Relaxed structures from a DFT study of one Ta atom on free-standing pristine monolayer InSe

They can include metastable forms and reference structures, such as a clean host or a free molecule. Learned potentials proposed many of the starting structures, and made any amorphous part.

A slab (In32Se32Ta, net moment 1 μB), relaxed in r2SCAN+rVV10:
65
Lattice="16.0297 0 0 -8.0149 13.8821 0 0 0 19" pbc="T T F"
Se -0.016 4.741 5.747
Se 3.905 11.532 5.747
Se 2.042 1.161 5.808
Se 14.04 1.153 5.828
Se 8.034 11.54 5.809
Se 4.032 4.633 5.932
Se -2.037 8.122 5.898
Se 1.969 8.122 5.853
Se 6.022 8.08 5.932
Se -4.021 11.58 5.905
Se -0.034 11.591 5.898
Se 6.049 1.184 5.986
Se 8.052 4.61 5.973
Se 10.017 8.057 5.987
Se 10.107 1.189 6.055
Se 12.042 4.541 6.055
In 0.026 2.403 6.978
In 5.95 12.665 6.978
In 1.976 5.806 7.11
In 3.978 9.274 7.11
In -6.047 12.75 7.113
In 3.981 2.305 7.169
In -1.981 5.807 7.181
In 6.045 5.769 7.223
In -4.013 9.274 7.202
In -0.025 9.273 7.162
In 8.013 9.288 7.169
In -2.02 12.726 7.202
In 1.998 12.7 7.181
In 8.071 2.313 7.285
In 10.051 5.742 7.285
In 12.162 2.237 7.446
In -0.192 2.652 9.742
In 5.624 12.729 9.742
In 2.007 5.851 9.892
In 3.955 9.224 9.893
In -6.017 12.733 9.905
In 3.925 2.358 9.971
In -2.012 5.843 9.977
In 6.065 5.757 10.01
In -4.044 9.286 9.984
In -0.043 9.284 9.956
In 7.939 9.309 9.971
In -2.046 12.748 9.984
In 1.952 12.709 9.977
In 8.121 2.298 10.071
In 10.089 5.706 10.071
In 12.665 1.946 10.282
Se 10.19 1.119 11.244
Se 5.952 1.192 11.236
Se 12.145 4.504 11.244
Se 3.974 4.662 11.229
Se 0.049 4.763 11.239
Se 1.971 8.121 11.214
Se 5.968 8.115 11.229
Se 9.962 8.137 11.236
Se 3.917 11.465 11.24
Se 1.754 1.121 11.274
Se 8.042 4.616 11.347
Se -2.043 8.146 11.263
Se -4.068 11.607 11.257
Se -0.058 11.584 11.263
Se 7.924 11.809 11.272
Ta 15.143 0.516 11.379
Se 14.015 1.171 13.253

A slab (In32Se32Ta, net moment 1 μB), relaxed in r2SCAN+rVV10:
65
Lattice="16.0297 0 0 -8.0149 13.8821 0 0 0 19" pbc="T T F"
Se 2.022 1.212 5.812
Se 14.006 1.212 5.814
Se -3.922 11.522 5.753
Se 3.921 11.523 5.755
Se 8.014 11.608 5.836
Se 6.023 1.201 5.937
Se 10.005 1.2 5.937
Se -0.001 4.636 5.91
Se -2.003 8.083 5.905
Se 2.003 8.084 5.905
Se -0.001 11.553 5.86
Se 4.046 4.674 5.992
Se 8.013 4.695 5.98
Se 11.982 4.673 5.99
Se 6.078 8.186 6.065
Se 9.949 8.185 6.063
In -5.925 12.728 6.985
In 5.924 12.729 6.989
In 0 2.295 7.116
In -2.004 12.716 7.115
In 2.002 12.716 7.116
In 3.981 2.322 7.172
In 12.046 2.322 7.174
In 8.014 2.376 7.227
In -1.994 5.794 7.208
In 1.992 5.796 7.208
In -3.98 9.288 7.188
In -0.001 9.25 7.169
In 3.978 9.29 7.191
In 6.033 5.86 7.293
In 9.995 5.859 7.291
In 8.014 9.443 7.452
In -5.818 12.413 9.747
In 5.81 12.416 9.752
In -0.003 2.329 9.908
In -1.95 12.721 9.898
In 1.947 12.722 9.899
In 4.002 2.25 9.975
In 12.024 2.251 9.977
In 8.014 2.399 10.015
In -2 5.761 9.99
In 1.997 5.762 9.991
In -3.965 9.244 9.984
In -0.001 9.229 9.963
In 3.962 9.246 9.987
In 6.045 5.911 10.079
In 9.982 5.91 10.077
In 8.014 10.02 10.286
Se 6.02 1.137 11.234
Se 10.006 1.137 11.236
Se 4.003 4.586 11.244
Se 12.022 4.587 11.245
Se 9.968 8.292 11.249
Se -3.869 11.568 11.247
Se -0.002 11.555 11.219
Se 1.844 0.981 11.27
Se 14.181 0.985 11.276
Se -0.001 4.58 11.262
Se -1.986 8.064 11.268
Se 1.983 8.065 11.27
Se 6.06 8.293 11.251
Se 3.863 11.568 11.252
Se 8.014 4.682 11.351
Ta 8.011 12.879 11.38
Se 8.004 11.565 13.247

A slab (In32Se32Ta, net moment 1 μB), relaxed in r2SCAN+rVV10:
65
Lattice="16.0297 0 0 -8.0149 13.8821 0 0 0 19" pbc="T T F"
Se 2.207 1.036 5.818
Se 13.754 1.032 5.751
Se -0.023 4.726 6.01
Se 10.011 1.183 6.25
Se 7.994 4.644 6.237
Se 12.021 4.664 6.234
Se 6.001 8.099 6.245
Se 10.017 8.126 6.23
Se 0.014 11.568 6.209
Se 6.021 1.174 6.301
Se 3.967 4.638 6.309
Se -1.99 8.09 6.315
Se -3.994 11.566 6.294
Se 4.011 11.555 6.284
Se 7.995 11.613 6.292
Se 1.997 8.059 6.357
In -0.053 2.156 6.487
In 3.92 2.266 7.456
In 8.043 2.344 7.547
In 12.086 2.302 7.508
In -1.985 5.73 7.519
In 6.012 5.797 7.539
In 10.007 5.805 7.498
In -4.02 9.245 7.549
In 8.008 9.267 7.509
In -1.959 12.715 7.528
In 1.997 12.744 7.508
In -6.014 12.814 7.459
In 5.976 12.859 7.545
In 1.905 5.706 7.56
In 0 9.3 7.56
In 4.024 9.26 7.561
In -0.403 1.591 9.133
In 3.851 2.285 10.278
In 8.138 2.354 10.322
In -1.99 5.815 10.338
In 5.992 5.786 10.325
In 10 5.807 10.282
In 8.017 9.234 10.287
In -4.01 9.276 10.329
In 4.076 9.323 10.334
In 0.037 9.352 10.34
In -5.986 12.795 10.304
In -1.921 12.751 10.307
In 2.1 12.826 10.284
In 12.623 2.374 10.351
In 1.869 5.702 10.381
In 6.245 13.137 10.551
Se 10.302 1.289 11.44
Se 5.987 1.222 11.486
Se 12.014 4.697 11.546
Se 8.106 11.543 11.549
Se 4.167 11.718 11.506
Se 3.947 4.591 11.555
Se 8.01 4.659 11.602
Se 2.025 8.098 11.551
Se 6.027 8.096 11.614
Se 10.02 8.11 11.59
Se -1.968 8.153 11.584
Se -3.972 11.629 11.552
Se 0.102 11.666 11.618
Se 1.771 1.204 11.706
Ta -0.696 2.056 11.735
Se -0.143 4.564 11.861
Se 14.095 0.777 13.249

A slab (In32Se32Ta, net moment 3 μB), relaxed in r2SCAN+rVV10:
65
Lattice="16.0297 0 0 -8.0149 13.8821 0 0 0 19" pbc="T T F"
Se 13.862 1.161 6.504
Se 7.934 11.427 6.506
Se 2.079 1.202 6.613
Se 9.938 1.148 6.922
Se 7.984 4.611 6.949
Se 11.997 4.645 6.947
Se 5.962 8.035 6.921
Se 10.02 8.07 6.948
Se 5.966 1.147 7.041
Se 3.975 4.594 7.04
Se -2.022 8.089 6.997
Se 1.944 8.056 6.976
Se -0.067 11.54 6.977
Se -0.035 4.469 7.136
Se -4.163 11.62 7.135
Se 4.044 11.592 7.073
In 6.279 12.882 7.971
In -0.076 1.896 8.07
In 12.056 2.247 8.06
In 7.972 9.319 8.06
In -6.41 12.87 8.071
In 3.856 2.227 8.239
In -2.026 5.753 8.245
In 9.982 5.765 8.229
In 3.984 9.218 8.191
In -4.047 9.254 8.246
In 1.958 12.725 8.192
In 7.986 2.317 8.255
In 1.96 5.741 8.274
In 5.998 5.759 8.255
In -0.025 9.242 8.272
In -2.064 12.71 8.274
Ta 0.183 0.106 10.35
In 5.789 12.598 10.845
In 12.105 2.283 10.866
In 8.028 9.343 10.866
In 8.036 2.342 11.037
In -2.037 5.84 11.024
In 6.046 5.79 11.037
In 10.004 5.777 11.014
In -3.976 9.201 11.025
In 4.003 9.18 10.967
In 1.936 12.76 10.967
In 3.935 2.273 11.065
In 0.208 2.734 11.083
In 2.059 5.879 11.055
In 0.011 9.262 11.069
In -5.545 12.696 11.087
In -1.896 12.727 11.056
Se 14.165 1.1 12.083
Se 8.033 11.718 12.085
Se 10.1 1.182 12.234
Se 12.027 4.566 12.234
Se 9.968 8.134 12.235
Se 6.073 8.157 12.234
Se 3.945 11.534 12.216
Se 6.022 1.17 12.302
Se 4.024 4.632 12.301
Se 8.03 4.637 12.344
Se 0.006 4.864 12.436
Se -1.996 8.104 12.364
Se 2.033 8.149 12.373
Se -3.8 11.457 12.439
Se 0.058 11.57 12.373
Se 1.985 1.148 12.496

A slab (In32Se32Ta, net moment 1 μB), relaxed in r2SCAN+rVV10:
65
Lattice="16.0297 0 0 -8.0149 13.8821 0 0 0 19" pbc="T T F"
Se 2.134 1.147 6.634
Se 0.055 4.749 6.632
Se 13.861 1.061 6.69
Se 9.952 1.149 6.832
Se 6.002 1.155 6.832
Se 8.02 4.634 6.821
Se 12.019 4.647 6.832
Se 1.997 8.093 6.832
Se 6.019 8.1 6.82
Se 10.014 8.096 6.814
Se 3.966 11.515 6.832
Se -0.016 11.561 6.825
Se 8.028 11.557 6.834
Se 4.02 4.636 6.863
Se -2.015 8.066 6.871
Se -4.043 11.577 6.871
In 0.125 2.389 7.821
In 11.954 2.324 8.034
In 5.984 12.662 8.035
In 3.996 2.3 8.099
In 7.975 2.331 8.112
In -1.93 5.702 8.102
In 1.985 5.783 8.098
In 6.032 5.797 8.11
In 10.011 5.799 8.108
In -4.02 9.249 8.112
In -0.01 9.249 8.108
In 4.002 9.213 8.112
In 8.023 9.241 8.108
In -2.015 12.721 8.108
In 1.982 12.714 8.11
In -6.048 12.832 8.103
Ta 14.298 1.314 9.503
In 3.996 2.3 10.901
In 7.975 2.331 10.889
In -1.93 5.702 10.898
In 1.986 5.782 10.9
In 6.032 5.797 10.892
In 10.011 5.799 10.893
In -4.02 9.249 10.889
In -0.01 9.249 10.892
In 4.001 9.212 10.889
In 8.023 9.241 10.893
In -2.015 12.721 10.893
In 1.982 12.714 10.892
In -6.047 12.832 10.899
In 11.953 2.325 10.967
In 5.984 12.66 10.967
In 0.126 2.388 11.183
Se 4.02 4.636 12.137
Se -2.015 8.065 12.13
Se -4.043 11.577 12.131
Se 9.951 1.149 12.169
Se 6.002 1.155 12.169
Se 8.02 4.634 12.18
Se 12.019 4.647 12.169
Se 1.997 8.091 12.168
Se 6.019 8.1 12.181
Se 10.014 8.096 12.187
Se 3.966 11.514 12.169
Se -0.016 11.56 12.176
Se 8.029 11.556 12.168
Se 13.857 1.059 12.312
Se 2.135 1.147 12.368
Se 0.056 4.748 12.368

A slab (In32Se32Ta, net moment 3 μB), relaxed in r2SCAN+rVV10:
65
Lattice="16.0297 0 0 -8.0149 13.8821 0 0 0 19" pbc="T T F"
Se 4.058 4.556 6.026
Se 11.969 4.556 6.026
Se -2.015 8.178 5.98
Se 2.011 8.178 5.98
Se 8.013 4.582 6.096
Se 5.999 8.07 6.144
Se 10.027 8.07 6.144
Se -4.019 11.602 6.095
Se 4.015 11.602 6.095
Se 8.013 11.56 6.111
Se 5.98 1.152 6.188
Se 10.047 1.152 6.188
Se -0.002 11.569 6.189
Se 1.852 1.252 6.463
Se 14.174 1.252 6.463
Se -0.002 4.621 6.983
In 8.013 2.299 7.428
In 6.011 5.724 7.375
In 10.016 5.723 7.374
In -2.291 5.966 7.395
In 2.287 5.965 7.394
In -0.002 9.195 7.363
In 8.013 9.243 7.385
In -3.986 9.28 7.36
In 3.983 9.28 7.36
In -6.017 12.697 7.408
In -2.028 12.714 7.436
In 2.024 12.714 7.436
In 6.014 12.697 7.408
In 4 2.348 7.477
In 12.026 2.348 7.476
In -0.002 2.159 8.226
In 8.013 2.279 10.217
In 0 4.577 10.153
In 6.045 5.727 10.169
In 9.983 5.727 10.169
In -2.4 5.888 10.167
In 2.399 5.888 10.166
In -0.002 9.137 10.168
In -3.98 9.239 10.155
In 3.976 9.238 10.155
In 8.013 9.218 10.165
In -6.008 12.564 10.179
In 6.005 12.564 10.178
In -2.021 12.684 10.217
In 2.018 12.684 10.217
In 4.071 2.364 10.269
In 11.955 2.364 10.269
Ta -0.002 2.05 11.285
Se 5.997 8.063 11.402
Se 10.03 8.063 11.402
Se -0.001 11.484 11.417
Se 6.038 1.107 11.513
Se 9.989 1.107 11.513
Se 8.014 4.59 11.49
Se -2.031 8.111 11.525
Se 2.027 8.11 11.524
Se -4.004 11.505 11.506
Se 4.001 11.504 11.506
Se 8.013 11.496 11.513
Se 2.193 0.936 11.608
Se 13.834 0.936 11.607
Se 4.15 4.612 11.634
Se 11.878 4.612 11.634
Se -0.003 3.571 13.02

A slab (In32Se32Ta, net moment 3 μB), relaxed in r2SCAN+rVV10:
65
Lattice="16.0297 0 0 -8.0149 13.8821 0 0 0 19" pbc="T T F"
Se -3.759 11.34 6.009
Se 7.937 11.431 6.116
Se 1.968 1.063 6.33
Se 3.931 11.464 6.29
Se 6.013 1.126 6.433
Se 5.973 7.987 6.441
Se 10.032 7.993 6.396
Se 0.061 11.473 6.407
Se 10.054 1.142 6.477
Se 8.005 4.585 6.473
Se -1.888 7.884 6.497
Se 1.974 7.941 6.496
Se 14.174 1.157 6.578
Se 3.937 4.563 6.62
Se 12.085 4.595 6.56
In -5.862 12.446 7.137
Se 0.038 4.185 7.182
In -3.936 9.186 7.544
In 5.98 12.608 7.472
In 8.01 9.235 7.556
In -2.012 12.621 7.561
In 3.922 2.147 7.726
In 8.011 2.264 7.736
In 3.976 9.202 7.665
In 2.032 12.675 7.681
In 12.102 2.239 7.752
In 6.001 5.708 7.786
In 10.017 5.72 7.756
In 0.029 9.191 7.751
In -1.972 5.666 7.947
In 1.988 5.726 7.957
In 0.226 1.609 8.361
In -5.756 12.743 9.855
In 5.865 12.685 10.247
In -4.051 9.371 10.324
In 8.041 9.368 10.349
In 4.024 9.36 10.449
In -2.039 12.732 10.36
In 7.917 2.324 10.518
In 12.049 2.368 10.534
In 9.954 5.788 10.548
In -0.002 9.34 10.543
In 2.006 12.769 10.47
In 3.528 2.031 10.559
In 5.938 5.754 10.569
In -2.155 6.034 10.694
In 2.067 6.091 10.713
Ta 0.667 0.701 11.194
In 0.241 3.304 11.39
Se 8.077 11.912 11.505
Se -4.104 11.652 11.584
Se 14.081 1.011 11.706
Se 5.838 1.139 11.656
Se 6.052 8.195 11.686
Se 10.001 8.202 11.664
Se -0.04 11.685 11.73
Se 9.998 1.196 11.753
Se 3.899 4.513 11.777
Se 7.958 4.625 11.839
Se -2.128 8.39 11.82
Se 4.012 11.629 11.762
Se 11.961 4.654 11.896
Se 2.074 8.392 11.919
Se -0.082 5.563 12.337
Se 2.108 1.211 12.991

A slab (In32Se32Ta, net moment 3 μB), relaxed in r2SCAN+rVV10:
65
Lattice="16.0297 0 0 -8.0149 13.8821 0 0 0 19" pbc="T T F"
Se 2.371 1.249 6.14
Se 8.013 11.343 6.729
Se 6.221 1.117 6.839
Se 0.048 4.74 6.912
Se 4.056 4.728 6.914
Se 10.147 1.14 7.021
Se 8.103 4.592 6.998
Se 2.016 8.165 6.975
Se 0.024 11.566 7.009
Se 12.114 4.555 7.097
Se 10.046 8.026 7.051
Se -2.014 8.11 7.07
Se 6.072 8.087 7.057
Se 4.073 11.582 7.167
Se -4.185 11.676 7.164
Se 14.246 1.128 7.764
In 4.09 2.248 7.863
In 0.723 2.378 7.88
In -6.357 13.139 7.96
In 2.049 5.851 8.226
In -2.026 12.748 8.208
In 8.105 2.276 8.268
In 6.083 5.745 8.253
In 10.082 5.726 8.33
In -1.942 5.771 8.35
In 4.038 9.196 8.305
In -4.045 9.299 8.301
In 0.009 9.271 8.302
In 8.089 9.253 8.329
In 6.259 12.419 8.33
In 1.997 12.742 8.334
In 11.985 2.322 8.489
Ta -0.1 0.591 9.876
In 3.885 2.255 10.675
In -0.284 3.096 10.916
In 6.005 5.676 11.021
In 2.004 5.892 11.033
In -2.109 12.76 10.98
In 7.984 2.257 11.062
In 10.045 5.675 11.116
In 3.994 9.187 11.076
In -4.116 9.278 11.068
In -0.036 9.305 11.091
In 1.936 12.736 11.111
In 11.98 2.218 11.24
In -2.075 5.955 11.156
In 7.988 9.14 11.166
In -6.511 12.529 11.182
In 6.185 12.395 11.278
Se 1.704 1.342 11.84
Se 3.936 4.492 12.136
Se 14.145 0.989 12.171
Se 5.833 1.205 12.186
Se -4.233 11.675 12.18
Se 5.95 7.946 12.343
Se 3.952 11.512 12.32
Se -0.122 11.621 12.344
Se 7.998 4.555 12.354
Se 12.078 4.587 12.439
Se 10.025 7.985 12.384
Se 1.974 8.149 12.383
Se -2.085 8.259 12.406
Se 9.931 1.113 12.472
Se -0.009 5.01 12.559
Se 7.871 11.147 12.86

A slab (In32Se32Ta, net moment 3 μB), relaxed in r2SCAN+rVV10:
65
Lattice="16.0297 0 0 -8.0149 13.8821 0 0 0 19" pbc="T T F"
Se 3.712 11.317 6.017
Se 8.08 11.451 6.155
Se 13.993 0.994 6.29
Se -3.899 11.443 6.287
Se 5.986 8.024 6.43
Se 1.917 1.119 6.458
Se 10.033 1.145 6.451
Se 5.982 1.16 6.475
Se 3.946 4.629 6.528
Se 8.041 4.599 6.458
Se 1.875 7.924 6.482
Se -1.95 7.961 6.521
Se 10.079 8.008 6.465
Se -0.061 11.48 6.451
Se 12.137 4.578 6.608
In 5.795 12.38 7.184
In -5.926 12.59 7.466
In 3.915 9.201 7.592
In 8.031 9.246 7.578
In 2.01 12.646 7.588
In 3.913 2.265 7.72
In 8.027 2.281 7.736
In 6.032 5.727 7.748
In -3.957 9.213 7.712
In -2.035 12.699 7.694
In 12.122 2.172 7.779
Se 0.015 4.197 7.766
In 10.049 5.709 7.778
In -0.019 9.206 7.812
In 2.135 5.816 8.02
In -2.107 5.834 8.065
In -0.194 1.094 8.217
In 5.715 12.757 9.913
In -0.231 3.33 10.331
In -5.902 12.762 10.253
In 4.012 9.376 10.385
In 7.998 9.398 10.362
In 2.035 12.755 10.388
In 8.119 2.349 10.518
In 3.974 2.421 10.504
In 6.082 5.804 10.541
In -4.008 9.388 10.506
In -2.029 12.796 10.479
In 12.527 2.075 10.608
In 10.091 5.768 10.564
In 0.005 9.342 10.614
In -2.117 6.125 10.825
In 2.2 6.103 10.768
Ta 15.345 0.763 11.177
Se 7.939 11.929 11.501
Se 4.07 11.655 11.644
Se 1.898 1.133 11.656
Se 6.012 1.236 11.729
Se 10.195 1.167 11.666
Se 6.033 8.216 11.663
Se 9.978 8.206 11.694
Se 0.02 11.718 11.741
Se 12.077 4.539 11.828
Se 8.071 4.648 11.836
Se -4.041 11.682 11.776
Se 4.103 4.673 11.913
Se 2.107 8.419 11.944
Se -2.064 8.425 12.015
Se 0.082 5.204 12.052
Se 14.013 1.421 12.983

A slab (In32Se32Ta, net moment 1 μB), relaxed in r2SCAN+rVV10:
65
Lattice="16.0297 0 0 -8.0149 13.8821 0 0 0 19" pbc="T T F"
Se 13.782 0.994 5.752
Se -0.004 4.877 5.814
Se 2.076 1.099 6.01
Se 8.009 4.63 6.242
Se 6.013 8.082 6.234
Se 10.041 8.094 6.228
Se 0.004 11.593 6.206
Se 4.024 11.56 6.246
Se 8.043 11.559 6.232
Se 10.008 1.179 6.283
Se 3.994 4.598 6.306
Se 12.049 4.599 6.29
Se -2.001 8.124 6.29
Se 2.022 8.111 6.297
Se -4.009 11.596 6.313
Se 5.972 1.182 6.355
In -0.164 2.36 6.487
In 12.121 2.228 7.543
In 1.918 5.745 7.452
In -1.931 5.75 7.455
In 6.021 5.79 7.536
In 10.023 5.783 7.506
In 8.025 9.245 7.496
In -4.024 9.261 7.547
In 0.011 9.311 7.525
In 4.046 9.276 7.543
In 2.015 12.721 7.505
In -6.051 12.778 7.518
In 6.03 12.795 7.508
In 3.889 2.28 7.558
In 8.026 2.338 7.558
In -1.966 12.714 7.558
In -0.822 2.343 9.135
In 8.106 2.35 10.331
In 1.898 5.675 10.274
In -1.935 5.785 10.3
In 6.002 5.779 10.323
In 10.001 5.807 10.285
In 8.023 9.238 10.28
In -3.993 9.254 10.327
In 0.061 9.326 10.303
In 4.102 9.353 10.319
In -5.981 12.735 10.337
In -1.904 12.721 10.337
In 2.136 12.77 10.282
In 6.361 13.23 10.35
In 3.866 2.25 10.379
In 12.495 2.32 10.548
Se 4.261 11.76 11.437
Se 6.018 1.187 11.548
Se 10.226 1.232 11.504
Se 12.044 4.729 11.546
Se -1.936 8.11 11.55
Se 2.045 8.056 11.482
Se 8.068 11.537 11.542
Se 3.944 4.606 11.552
Se 8.019 4.653 11.612
Se 6.033 8.09 11.6
Se 10.028 8.104 11.588
Se -3.945 11.584 11.581
Se 0.132 11.62 11.616
Ta -0.578 1.848 11.735
Se -0.079 4.411 11.698
Se 1.873 1.077 11.859
Se 13.722 1.425 13.248

A slab (In32Se32Ta, net moment 3 μB), relaxed in r2SCAN+rVV10:
65
Lattice="16.0297 0 0 -8.0149 13.8821 0 0 0 19" pbc="T T F"
Se 14.007 1.47 5.756
Se 8.232 11.468 5.816
Se 3.917 11.553 6.008
Se 5.995 1.161 6.231
Se 9.996 1.157 6.235
Se 4.011 4.652 6.247
Se 7.999 4.654 6.238
Se -1.986 8.101 6.21
Se 1.965 1.169 6.293
Se 0.022 4.644 6.29
Se 12.006 4.637 6.251
Se 5.991 8.145 6.309
Se 10.019 8.096 6.302
Se -3.988 11.574 6.292
Se 0.023 11.577 6.316
Se 2.044 8.138 6.359
In 6.129 12.863 6.485
In -0.123 2.29 7.548
In 4.003 2.33 7.511
In 8.001 2.33 7.5
In 12.073 2.281 7.511
In -2.014 5.797 7.511
In 6.01 5.794 7.54
In 10.016 5.761 7.548
In -3.966 9.238 7.528
In 8.022 9.371 7.456
In -6.078 12.699 7.458
In -1.993 12.757 7.549
In 2.069 12.752 7.519
In 2.018 5.783 7.564
In -0.03 9.248 7.561
In 4.036 9.396 7.561
In 6.434 13.438 9.135
In 4.035 2.34 10.289
In 7.995 2.336 10.284
In -2.032 5.668 10.287
In 1.989 5.709 10.336
In 10.056 5.674 10.323
In 6.01 5.818 10.327
In -3.977 9.188 10.307
In -0.055 9.192 10.34
In 7.972 9.423 10.278
In -6.046 12.687 10.303
In -2.014 12.735 10.329
In 1.996 12.715 10.338
In 12.281 1.782 10.354
In 4.022 9.433 10.382
In -0.233 1.92 10.55
Se 12.06 4.333 11.443
Se 2.08 1.109 11.55
Se 9.963 1.147 11.546
Se -0.039 4.431 11.506
Se 9.96 8.104 11.485
Se 6.011 1.167 11.591
Se 4.027 4.633 11.617
Se 7.996 4.634 11.603
Se -2.027 7.979 11.619
Se 2.025 8.099 11.552
Se 6.023 8.187 11.555
Se -4.032 11.525 11.553
Se -0.019 11.529 11.583
Se 7.868 11.766 11.704
Ta 5.898 13.479 11.738
Se 4.002 11.744 11.863
Se 14.407 1.315 13.244

A slab (In32Se32Ta, net moment 3 μB), relaxed in r2SCAN+rVV10:
65
Lattice="16.0297 0 0 -8.0149 13.8821 0 0 0 19" pbc="T T F"
Se 4.157 11.346 5.661
Se 6.157 7.976 6.071
Se -0.102 11.518 6.092
Se 10.049 1.186 6.152
Se 1.994 8.045 6.176
Se 10.11 8.068 6.241
Se 2.017 1.135 6.318
Se 0.024 4.575 6.311
Se 4.022 4.583 6.259
Se -1.966 8.077 6.312
Se 6.045 1.15 6.379
Se 14.015 1.139 6.374
Se 8.097 4.543 6.354
Se 12.066 4.551 6.389
Se -3.987 11.582 6.38
Se 7.998 11.557 6.434
In 2.139 12.536 6.919
In 4.121 9.19 7.321
In 5.795 12.599 7.411
In 2.034 5.787 7.533
In 6.044 5.763 7.484
In 8.046 9.129 7.497
In 0.073 9.272 7.5
In 8.112 2.226 7.62
In 0.018 2.28 7.616
In 4.007 2.314 7.598
In -1.952 5.763 7.59
In 10.074 5.789 7.587
In -3.97 9.227 7.586
In -6.002 12.737 7.642
In -1.931 12.703 7.609
In 11.979 2.221 7.657
In 3.593 12.477 9.229
In 4.306 9.664 10.145
In 6.006 5.845 10.26
In 2.079 5.903 10.319
In 8.07 9.174 10.28
In 0.178 9.397 10.295
In 0.017 2.295 10.404
In 8.071 2.338 10.423
In 3.998 2.363 10.387
In -1.914 5.85 10.362
In 10.082 5.846 10.37
In -3.932 9.282 10.367
In -6.025 12.804 10.418
In -1.908 12.778 10.41
In 11.992 2.314 10.486
Se 7.774 11.601 11.337
Ta 5.346 12.346 11.346
Se 2.276 8.322 11.409
Se 14.003 0.959 11.545
Se 6.016 8.146 11.522
Se 0.081 4.669 11.612
Se 4.043 4.694 11.611
Se 8.013 4.716 11.565
Se 12.104 4.707 11.639
Se -1.839 8.202 11.575
Se -3.975 11.61 11.627
Se 2.02 1.198 11.729
Se 6.022 1.212 11.655
Se 10.083 8.156 11.662
In 2.324 12.918 11.702
Se 0.05 11.612 11.809
Se 9.989 1.581 12.1
Se 4.164 11.809 13.339

A slab (In32Se32Ta, net moment 3 μB), relaxed in r2SCAN+rVV10:
65
Lattice="16.0297 0 0 -8.0149 13.8821 0 0 0 19" pbc="T T F"
Se 10.05 1.236 6.026
Se 1.936 8.05 5.979
Se 6.094 8.087 6.025
Se -0.077 11.536 5.98
Se 2.007 1.16 6.11
Se 6.036 1.161 6.143
Se -0.028 4.601 6.095
Se 4.022 4.649 6.143
Se 8.05 4.649 6.096
Se -4.046 11.559 6.095
Se 12.037 4.602 6.187
Se -2.008 8.096 6.188
Se 10.004 8.125 6.187
Se 14.014 0.977 6.463
Se 7.852 11.649 6.462
Se 4.008 11.571 6.982
In 0.022 2.322 7.407
In 4.013 2.318 7.384
In 8.063 2.344 7.374
In -1.987 5.769 7.435
In 1.966 5.791 7.358
In 6.06 5.813 7.374
In 10.027 5.79 7.427
In 3.99 8.917 7.396
In -4.013 9.278 7.434
In 0.049 9.284 7.362
In -5.994 12.741 7.407
In -2.018 12.692 7.359
In 1.702 12.881 7.396
In 11.991 2.29 7.476
In 7.978 9.241 7.475
In 6.139 12.8 8.226
In 4.036 2.331 10.164
In 0.134 2.398 10.177
In 8.043 2.371 10.169
In -1.965 5.789 10.216
In 1.999 5.817 10.154
In 6.074 5.781 10.168
In 10.045 5.8 10.216
In 4.111 8.859 10.167
In -3.984 9.288 10.215
In 0.097 9.312 10.167
In 4.046 11.592 10.158
In -1.979 12.707 10.154
In -5.873 12.801 10.177
In 1.712 13.015 10.167
In 11.941 2.344 10.269
In 8 9.17 10.268
Ta 6.237 12.857 11.284
Se 6.043 1.162 11.403
Se 4.027 4.655 11.402
Se -1.935 8.139 11.416
Se 2.062 1.192 11.512
Se 8.043 4.645 11.489
Se 0.049 4.663 11.505
Se 12.048 4.676 11.513
Se 2 8.068 11.524
Se 10.072 8.097 11.512
Se -3.954 11.595 11.505
Se -0.029 11.582 11.524
Se 9.956 1.288 11.635
Se 14.118 1.433 11.605
Se 6.093 7.979 11.635
Se 8.299 11.511 11.605
Se 4.921 12.097 13.021

A slab (In32Se32Ta, net moment 3 μB), relaxed in r2SCAN+rVV10:
65
Lattice="16.0297 0 0 -8.0149 13.8821 0 0 0 19" pbc="T T F"
Se 8.114 11.214 6.141
Se 2.194 1.282 6.725
Se 10.155 7.947 6.838
Se 5.946 8.014 6.913
Se 3.93 11.48 6.911
Se 6.085 1.178 7.048
Se 12.098 4.535 7.02
Se 8.088 4.578 6.998
Se -1.993 8.089 7.009
Se 1.948 8.063 6.974
Se 10.125 1.124 7.096
Se 4.045 4.589 7.055
Se -0.017 11.581 7.068
Se 0.018 4.573 7.166
Se -4.192 11.679 7.16
Se 14.156 0.99 7.763
In 8.11 9.226 7.863
In 6.313 12.075 7.882
In -6.545 12.829 7.956
In 3.97 9.191 8.224
In -4.041 9.274 8.206
In 0.388 2.262 8.33
In 4.044 2.259 8.327
In 8.094 2.297 8.329
In 10.094 5.736 8.266
In -2.024 5.791 8.333
In 2.067 5.796 8.304
In 6.078 5.751 8.252
In -0.012 9.249 8.3
In -2.064 12.745 8.298
In 2.044 12.688 8.348
In 11.994 2.353 8.488
Ta 7.45 13.687 9.874
In 8.002 9.401 10.675
In 5.195 12.594 10.923
In 6.098 5.853 11.019
In 3.911 9.211 11.031
In -4.093 9.34 10.979
In 8.121 2.356 11.115
In -2.048 5.848 11.11
In 2.052 5.839 11.074
In 10.049 5.85 11.061
In -0.063 9.271 11.09
In -2.08 12.819 11.065
In 4.089 2.404 11.164
In 12.08 2.411 11.239
In 1.819 12.712 11.154
In -6.094 13.268 11.181
In 0.369 2.337 11.281
Se 7.705 11.745 11.842
Se 6.089 8.237 12.134
Se 14.226 1.152 12.173
Se 9.885 8.239 12.185
Se -4.215 11.722 12.178
Se 0.019 4.715 12.321
Se 4.104 4.766 12.341
Se -2.112 8.188 12.342
Se 10.079 1.14 12.438
Se 6.11 1.218 12.382
Se 8.066 4.689 12.352
Se 1.942 8.108 12.381
Se -0.182 11.569 12.403
Se 12.014 4.738 12.471
Se 3.669 11.395 12.557
Se 2.296 1.5 12.859
